Relaxed structures from a DFT study of anatase TiO2; (100) film at -0.5% biaxial strain

They can include metastable forms, forms that only their symmetry keeps from distorting, and reference structures, such as a clean host or a free molecule. Many lattices were held, and may come from another functional. Learned potentials proposed many of the starting structures, and made any amorphous part.

A crystal, started in the anatase structure (TiO2), relaxed in PBEsol while clamped as a (100) film:
{"group": "Imma", "cell": {"a": 3.751, "b": 3.786, "c": 9.505}, "sites": [["O", "4e", 0, 0.25, 0.3332], ["O", "4e", 0, 0.25, 0.9169], ["Ti", "4e", 0, 0.25, 0.124]]}

A crystal, started in the anatase structure (TiO2), relaxed in r2SCAN+rVV10 while clamped as a (100) film:
{"group": "Imma", "cell": {"a": 3.756, "b": 3.791, "c": 9.48}, "sites": [["O", "4e", 0, 0.25, 0.3337], ["O", "4e", 0, 0.25, 0.9164], ["Ti", "4e", 0, 0.25, 0.1241]]}

A crystal, started in the anatase structure (TiO2), relaxed in LDA while clamped as a (100) film:
{"group": "Imma", "cell": {"a": 3.724, "b": 3.758, "c": 9.414}, "sites": [["O", "4e", 0, 0.25, 0.3336], ["O", "4e", 0, 0.25, 0.9163], ["Ti", "4e", 0, 0.25, 0.124]]}
